Relaxed structures from a DFT study of Pd on W's site at the 1/2⟨111⟩ 71° mixed dislocation in W (Im-3m)

They can include metastable forms and reference structures, such as a clean host or a free molecule. Learned potentials proposed many of the starting structures, and made any amorphous part.

The defect in the dipole's cell (PdW608), relaxed in PBEsol with the first 414 atoms held:
609
Lattice="37.532 0 -0.4553 1.2473 31.2353 0.4388 0 0 8.1959" pbc="T T T"
W 36.922 8.81 -0.157
W 33.022 10.916 -0.154
W 36.726 13.341 -0.213
W 25.342 1.913 -0.13
W 33.29 2.059 -0.055
W 29.279 4.149 -0.1
W 21.42 4.219 -0.142
W 37.208 4.397 -0.07
W 25.363 6.362 -0.116
W 33.159 6.452 -0.11
W 17.566 6.561 -0.118
W 29.231 8.595 -0.12
W 21.526 8.669 -0.101
W 25.385 10.83 -0.106
W 17.797 11.057 -0.054
W 37.399 0.061 0.01
W 13.908 8.953 -0.039
W 6.756 9.249 0.12
W 10.371 11.446 0.058
W 6.653 13.708 0.131
W 2.994 11.273 0.212
W 3.523 6.744 0.343
W 3.838 2.419 0.469
W 7.911 0.322 0.568
W 7.907 4.784 0.565
W 15.943 0.062 0.672
W 20.04 2.066 0.737
W 11.978 2.424 0.666
W 35.546 11.012 0.735
W 27.98 1.911 0.811
W 24.043 4.155 0.781
W 31.907 4.207 0.823
W 16.131 4.413 0.751
W 27.957 6.356 0.797
W 20.171 6.474 0.792
W 35.771 6.537 0.798
W 12.288 6.76 0.789
W 24.091 8.611 0.802
W 31.803 8.641 0.783
W 16.423 8.842 0.838
W 27.934 10.818 0.79
W 20.313 10.959 0.836
W 35.968 2.169 0.872
W 12.826 11.303 0.92
W 16.62 13.393 0.892
W 9.076 9.259 1.008
W 9.16 13.718 0.997
W 12.926 15.843 0.955
W 9.161 18.182 1.005
W 5.337 20.39 1.029
W 12.977 20.359 0.983
W 1.452 22.523 1.033
W 9.16 22.655 1.008
W 13.052 24.835 1.013
W 5.264 24.85 1.003
W 1.271 26.945 0.972
W 9.16 27.111 1.008
W 5.193 29.272 0.968
W 13.122 29.267 1.047
W 5.451 11.428 1.072
W 1.678 13.475 1.123
W 5.385 15.907 1.051
W 1.591 18.018 1.079
W 1.912 8.925 1.174
W 2.36 4.516 1.311
W 6.277 6.861 1.318
W 33.258 31.059 1.315
W 2.561 0.18 1.399
W 6.558 2.53 1.437
W 37.383 29.07 1.386
W 10.575 0.283 1.526
W 37.806 20.226 1.523
W 37.581 24.701 1.46
W 14.682 2.297 1.61
W 10.719 4.663 1.593
W 34.229 13.221 1.635
W 37.92 15.684 1.569
W 22.698 1.971 1.667
W 30.627 1.967 1.747
W 26.66 4.128 1.707
W 18.784 4.309 1.671
W 34.549 4.293 1.742
W 22.768 6.404 1.702
W 30.556 6.389 1.712
W 14.949 6.658 1.708
W 26.66 8.584 1.707
W 18.968 8.748 1.732
W 34.368 8.715 1.682
W 30.483 10.849 1.685
W 22.843 10.88 1.731
W 11.452 9.096 1.848
W 15.3 11.17 1.795
W 19.111 13.28 1.779
W 15.421 15.735 1.838
W 7.911 11.514 1.931
W 11.654 13.638 1.864
W 7.902 15.95 1.929
W 11.69 18.141 1.892
W 15.507 20.279 1.878
W 7.886 20.421 1.924
W 4.017 22.598 1.932
W 11.729 22.629 1.912
W 15.649 24.765 1.923
W 7.863 24.883 1.917
W 3.912 27.032 1.891
W 11.777 27.084 1.933
W 7.839 29.327 1.903
W 4.376 9.074 2.019
W 4.16 13.613 1.998
W 4.102 18.114 1.963
W 15.78 29.173 1.978
W 19.877 31.177 2.043
W 0.517 11.131 2.072
W 0.861 6.637 2.158
W 35.952 31.177 2.249
W 5.245 0.282 2.342
W 1.129 2.289 2.257
W 5.096 4.655 2.27
W 9.261 2.533 2.429
W 13.256 0.18 2.469
W 17.369 2.176 2.541
W 9.531 6.867 2.54
W 36.726 13.341 2.519
W 25.342 1.913 2.602
W 29.279 4.149 2.632
W 21.42 4.219 2.59
W 13.451 4.529 2.555
W 25.363 6.362 2.616
W 33.159 6.452 2.622
W 17.566 6.561 2.614
W 29.231 8.595 2.612
W 21.526 8.669 2.631
W 36.922 8.81 2.575
W 25.385 10.83 2.626
W 33.022 10.916 2.578
W 37.399 0.061 2.742
W 33.29 2.059 2.677
W 37.208 4.397 2.662
W 13.908 8.953 2.693
W 17.797 11.057 2.678
W 14.137 13.515 2.74
W 10.371 11.446 2.79
W 10.42 15.925 2.807
W 14.206 18.062 2.78
W 6.628 18.173 2.849
W 10.435 20.409 2.82
W 6.588 22.644 2.835
W 14.294 22.57 2.815
W 2.66 24.786 2.824
W 10.456 24.877 2.831
W 6.541 27.09 2.815
W 2.529 29.18 2.769
W 10.478 29.326 2.844
W 6.756 9.249 2.852
W 2.994 11.273 2.944
W 6.653 13.708 2.863
W 2.88 15.809 2.904
W 2.798 20.323 2.869
W 14.401 27.02 2.856
W 3.523 6.744 3.075
W 3.838 2.419 3.201
W 7.911 0.322 3.3
W 7.907 4.784 3.297
W 15.943 0.062 3.404
W 11.978 2.424 3.398
W 27.98 1.911 3.543
W 20.04 2.066 3.469
W 24.043 4.155 3.513
W 16.131 4.413 3.483
W 27.957 6.356 3.529
W 20.171 6.474 3.524
W 35.771 6.537 3.53
W 12.288 6.76 3.521
W 24.091 8.611 3.534
W 31.803 8.641 3.515
W 27.934 10.818 3.522
W 35.546 11.012 3.467
W 35.968 2.169 3.604
W 31.907 4.207 3.555
W 16.423 8.842 3.57
W 20.313 10.959 3.568
W 16.62 13.393 3.624
W 9.076 9.259 3.741
W 12.826 11.303 3.652
W 9.16 13.718 3.729
W 12.926 15.843 3.687
W 9.161 18.182 3.737
W 12.977 20.359 3.715
W 9.16 22.655 3.74
W 13.052 24.835 3.745
W 5.264 24.85 3.735
W 1.271 26.945 3.704
W 9.16 27.111 3.74
W 5.193 29.272 3.7
W 5.451 11.428 3.804
W 5.385 15.907 3.783
W 1.591 18.018 3.811
W 5.337 20.39 3.761
W 1.452 22.523 3.765
W 13.122 29.267 3.779
W 1.912 8.925 3.906
W 1.678 13.475 3.855
W 2.36 4.516 4.043
W 6.277 6.861 4.05
W 33.258 31.059 4.047
W 2.561 0.18 4.131
W 37.383 29.07 4.118
W 6.558 2.53 4.169
W 37.581 24.701 4.192
W 10.576 0.283 4.258
W 14.682 2.297 4.342
W 10.719 4.663 4.325
W 37.92 15.684 4.301
W 37.806 20.226 4.255
W 22.698 1.971 4.399
W 26.66 4.128 4.439
W 18.784 4.309 4.403
W 22.768 6.404 4.434
W 30.556 6.389 4.444
W 14.949 6.658 4.44
W 26.66 8.584 4.439
W 34.368 8.715 4.414
W 30.483 10.849 4.417
W 34.229 13.221 4.367
W 30.627 1.967 4.479
W 34.549 4.293 4.474
W 18.968 8.748 4.464
W 22.843 10.88 4.463
W 15.3 11.17 4.526
W 19.111 13.28 4.511
W 11.452 9.096 4.58
W 11.655 13.638 4.596
W 15.421 15.735 4.57
W 11.69 18.141 4.624
W 15.507 20.279 4.61
W 11.729 22.629 4.644
W 7.863 24.883 4.649
W 3.912 27.032 4.623
W 7.839 29.327 4.635
W 7.911 11.514 4.663
W 4.16 13.613 4.73
W 7.902 15.95 4.661
W 4.102 18.114 4.695
W 7.886 20.421 4.656
W 4.017 22.598 4.664
W 15.649 24.765 4.655
W 11.777 27.084 4.665
W 15.78 29.173 4.71
W 4.376 9.074 4.751
W 0.517 11.131 4.804
W 19.877 31.177 4.775
W 0.861 6.637 4.89
W 1.129 2.289 4.989
W 5.096 4.655 5.002
W 35.952 31.177 4.981
W 5.245 0.282 5.074
W 13.256 0.18 5.201
W 9.261 2.533 5.161
W 25.342 1.913 5.334
W 17.369 2.176 5.273
W 21.42 4.219 5.322
W 13.451 4.529 5.287
W 25.363 6.362 5.348
W 17.566 6.561 5.346
W 9.53 6.866 5.272
W 29.231 8.595 5.344
W 36.922 8.81 5.307
W 33.022 10.916 5.31
W 36.726 13.341 5.251
W 33.29 2.059 5.409
W 29.279 4.149 5.364
W 37.207 4.397 5.394
W 33.159 6.452 5.354
W 21.526 8.669 5.363
W 13.908 8.953 5.425
W 25.385 10.83 5.358
W 17.797 11.057 5.41
W 37.399 0.061 5.474
W 10.371 11.446 5.522
W 14.137 13.515 5.472
W 10.42 15.925 5.539
W 14.206 18.062 5.511
W 14.294 22.57 5.547
W 6.541 27.09 5.547
W 2.529 29.18 5.501
W 6.756 9.249 5.584
W 6.653 13.708 5.595
W 2.88 15.809 5.636
W 6.628 18.173 5.581
W 2.798 20.323 5.601
W 10.435 20.409 5.552
W 6.588 22.644 5.567
W 2.66 24.786 5.556
W 10.456 24.877 5.563
W 14.401 27.02 5.588
W 10.478 29.326 5.576
W 2.994 11.273 5.676
W 3.523 6.744 5.807
W 3.838 2.419 5.933
W 7.911 0.322 6.032
W 7.907 4.784 6.029
W 15.943 0.062 6.136
W 11.978 2.424 6.13
W 20.04 2.066 6.201
W 24.043 4.155 6.245
W 16.131 4.413 6.215
W 31.803 8.641 6.246
W 35.546 11.012 6.199
W 27.98 1.911 6.275
W 35.968 2.169 6.336
W 31.907 4.207 6.287
W 27.957 6.356 6.261
W 20.171 6.474 6.256
W 35.771 6.537 6.262
W 12.288 6.76 6.253
W 24.091 8.611 6.266
W 16.423 8.842 6.302
W 27.934 10.818 6.254
W 20.313 10.959 6.3
W 12.826 11.303 6.384
W 16.62 13.393 6.356
W 12.926 15.843 6.419
W 12.977 20.359 6.447
W 1.271 26.945 6.436
W 5.193 29.272 6.432
W 9.076 9.26 6.472
W 5.451 11.428 6.536
W 9.16 13.718 6.46
W 5.385 15.907 6.515
W 1.591 18.018 6.543
W 9.161 18.182 6.469
W 5.337 20.39 6.493
W 1.452 22.523 6.497
W 9.16 22.655 6.472
W 13.052 24.835 6.477
W 5.264 24.85 6.467
W 9.16 27.111 6.472
W 13.122 29.267 6.511
W 1.912 8.925 6.638
W 1.678 13.475 6.587
W 2.36 4.516 6.775
W 6.277 6.861 6.782
W 33.258 31.059 6.779
W 2.561 0.18 6.863
W 6.558 2.53 6.901
W 37.581 24.701 6.924
W 37.383 29.07 6.85
W 10.575 0.283 6.99
W 37.92 15.684 7.033
W 37.806 20.226 6.987
W 22.698 1.971 7.132
W 14.682 2.297 7.074
W 18.784 4.309 7.135
W 10.719 4.663 7.057
W 34.368 8.715 7.146
W 30.483 10.849 7.149
W 34.229 13.221 7.099
W 30.627 1.967 7.211
W 26.66 4.128 7.171
W 34.549 4.293 7.206
W 22.768 6.404 7.166
W 30.556 6.389 7.176
W 14.949 6.658 7.172
W 26.66 8.584 7.171
W 18.968 8.748 7.196
W 22.843 10.88 7.195
W 19.111 13.28 7.243
W 11.452 9.096 7.312
W 15.3 11.17 7.259
W 11.654 13.638 7.328
W 15.421 15.735 7.302
W 15.507 20.279 7.342
W 7.911 11.514 7.395
W 7.902 15.95 7.393
W 4.102 18.114 7.427
W 11.69 18.141 7.356
W 7.886 20.421 7.388
W 4.017 22.598 7.396
W 11.729 22.629 7.376
W 15.649 24.765 7.387
W 7.863 24.883 7.381
W 3.912 27.032 7.355
W 11.777 27.084 7.397
W 15.78 29.173 7.442
W 7.839 29.327 7.367
W 4.376 9.074 7.483
W 0.517 11.131 7.536
W 4.16 13.613 7.462
W 19.877 31.177 7.507
W 0.861 6.637 7.622
W 1.129 2.289 7.721
W 5.096 4.655 7.734
W 35.952 31.177 7.713
W 5.245 0.282 7.806
W 13.256 0.18 7.933
W 9.261 2.532 7.893
W 17.369 2.176 8.005
W 13.451 4.529 8.019
W 9.531 6.866 8.004
W 14.137 13.515 8.204
W 14.206 18.062 8.244
W 2.529 29.18 8.234
W 10.42 15.925 8.271
W 6.628 18.173 8.313
W 2.798 20.323 8.333
W 10.435 20.409 8.284
W 6.588 22.644 8.299
W 14.294 22.57 8.279
W 2.66 24.786 8.288
W 10.456 24.877 8.295
W 14.401 27.02 8.32
W 6.541 27.09 8.279
W 10.478 29.326 8.308
W 2.88 15.809 8.368
W 29.192 13.067 -0.137
W 21.614 13.177 -0.068
W 22.385 26.698 0.159
W 22.568 31.054 0.246
W 26.403 24.379 0.265
W 26.564 28.703 0.296
W 30.576 30.959 0.375
W 30.73 26.588 0.458
W 34.693 28.951 0.458
W 35.299 20.111 0.643
W 34.96 24.602 0.557
W 35.431 15.556 0.689
W 31.655 17.635 0.716
W 31.421 22.177 0.691
W 24.13 13.096 0.82
W 31.717 13.127 0.75
W 27.919 15.291 0.783
W 24.163 17.594 0.842
W 27.895 19.738 0.767
W 24.387 22.132 0.808
W 20.398 15.502 0.873
W 16.709 17.959 0.933
W 20.521 20.067 0.912
W 16.853 22.492 0.98
W 20.883 24.577 1.001
W 17.039 26.93 1.042
W 25.115 26.563 1.133
W 21.144 28.937 1.106
W 25.245 30.955 1.193
W 29.267 28.712 1.287
W 29.528 24.381 1.414
W 33.462 26.724 1.407
W 33.896 22.317 1.542
W 34.137 17.769 1.591
W 30.359 19.824 1.641
W 26.659 13.058 1.708
W 30.434 15.336 1.661
W 26.662 17.525 1.71
W 26.736 22 1.684
W 22.893 15.393 1.756
W 19.201 17.845 1.817
W 22.993 19.933 1.78
W 19.396 22.396 1.869
W 23.551 24.47 1.924
W 19.696 26.823 1.962
W 23.851 28.804 2.056
W 27.927 26.467 2.174
W 27.909 30.917 2.151
W 36.145 26.841 2.331
W 31.984 28.822 2.25
W 36.427 22.428 2.415
W 32.295 24.493 2.376
W 32.939 15.434 2.541
W 36.624 17.899 2.472
W 32.815 19.976 2.502
W 29.191 13.067 2.596
W 25.399 15.312 2.635
W 29.161 17.542 2.578
W 25.445 19.791 2.643
W 29.038 21.986 2.611
W 21.614 13.177 2.664
W 17.91 15.62 2.722
W 21.684 17.719 2.698
W 21.92 22.282 2.732
W 18.023 20.182 2.764
W 18.259 24.678 2.829
W 22.382 26.701 2.892
W 18.455 29.061 2.905
W 26.34 24.384 2.964
W 26.564 28.704 3.028
W 22.567 31.055 2.978
W 30.576 30.959 3.107
W 30.726 26.584 3.188
W 34.692 28.951 3.19
W 34.959 24.602 3.289
W 35.431 15.556 3.421
W 31.654 17.633 3.448
W 35.298 20.109 3.375
W 31.421 22.173 3.434
W 31.717 13.128 3.482
W 27.919 15.29 3.514
W 27.899 19.733 3.51
W 24.131 13.098 3.552
W 20.398 15.503 3.605
W 24.168 17.604 3.575
W 20.519 20.068 3.643
W 24.365 22.127 3.563
W 16.709 17.959 3.665
W 16.853 22.491 3.712
W 20.88 24.578 3.733
W 17.04 26.929 3.775
W 21.145 28.937 3.838
W 25.124 26.562 3.876
W 25.247 30.954 3.925
W 29.265 28.71 4.019
W 29.551 24.377 4.148
W 33.463 26.724 4.137
W 34.136 17.768 4.323
W 33.902 22.315 4.271
W 26.659 13.058 4.44
W 30.435 15.336 4.392
W 26.657 17.522 4.443
W 30.355 19.824 4.378
W 26.712 21.969 4.42
W 22.893 15.393 4.487
W 19.2 17.846 4.55
W 22.988 19.928 4.51
W 19.399 22.396 4.6
W 23.552 24.478 4.652
W 19.696 26.823 4.694
W 23.849 28.808 4.788
W 27.923 26.449 4.907
W 27.91 30.916 4.883
W 31.984 28.823 4.981
W 36.427 22.428 5.148
W 32.303 24.495 5.107
W 36.146 26.841 5.063
W 36.625 17.899 5.204
W 32.813 19.973 5.234
W 29.192 13.067 5.327
W 32.939 15.434 5.273
W 29.165 17.532 5.31
W 21.614 13.177 5.397
W 25.4 15.314 5.367
W 21.683 17.72 5.43
W 25.445 19.796 5.391
W 29.015 22.003 5.364
W 17.909 15.619 5.454
W 18.021 20.182 5.496
W 21.906 22.282 5.469
W 18.257 24.678 5.561
W 22.386 26.699 5.628
W 18.455 29.061 5.637
W 26.346 24.319 5.694
W 22.566 31.056 5.711
W 26.566 28.701 5.761
W 30.575 30.959 5.839
W 30.736 26.591 5.916
W 34.693 28.951 5.922
W 34.96 24.602 6.021
W 35.298 20.109 6.106
W 31.717 13.127 6.215
W 27.918 15.291 6.247
W 35.431 15.556 6.153
W 31.654 17.638 6.182
W 27.901 19.718 6.237
W 31.423 22.175 6.158
W 24.131 13.098 6.285
W 20.398 15.503 6.337
W 24.164 17.598 6.304
W 24.34 22.141 6.278
W 16.709 17.959 6.397
W 20.519 20.067 6.376
W 16.854 22.491 6.444
W 20.88 24.58 6.466
W 17.039 26.929 6.506
W 25.13 26.549 6.605
W 21.145 28.937 6.57
W 25.247 30.954 6.656
W 29.267 28.711 6.751
W 29.589 24.386 6.875
W 33.464 26.725 6.87
W 33.898 22.316 7.003
W 30.434 15.336 7.124
W 34.137 17.768 7.055
W 30.349 19.832 7.112
Pd 26.712 21.999 7.139
W 26.659 13.058 7.172
W 22.893 15.393 7.22
W 26.658 17.519 7.176
W 22.993 19.933 7.242
W 19.2 17.845 7.282
W 19.399 22.396 7.333
W 23.56 24.46 7.385
W 19.697 26.824 7.426
W 23.849 28.808 7.517
W 27.937 26.455 7.633
W 27.91 30.917 7.615
W 31.985 28.823 7.714
W 32.306 24.499 7.843
W 36.145 26.841 7.795
W 36.624 17.898 7.936
W 36.425 22.428 7.88
W 32.938 15.434 8.005
W 29.165 17.537 8.045
W 32.814 19.973 7.965
W 25.401 15.314 8.099
W 25.441 19.786 8.114
W 29.043 22.019 8.076
W 17.909 15.619 8.186
W 21.684 17.723 8.161
W 18.023 20.182 8.228
W 21.911 22.281 8.203
W 18.258 24.678 8.293
W 18.454 29.061 8.369
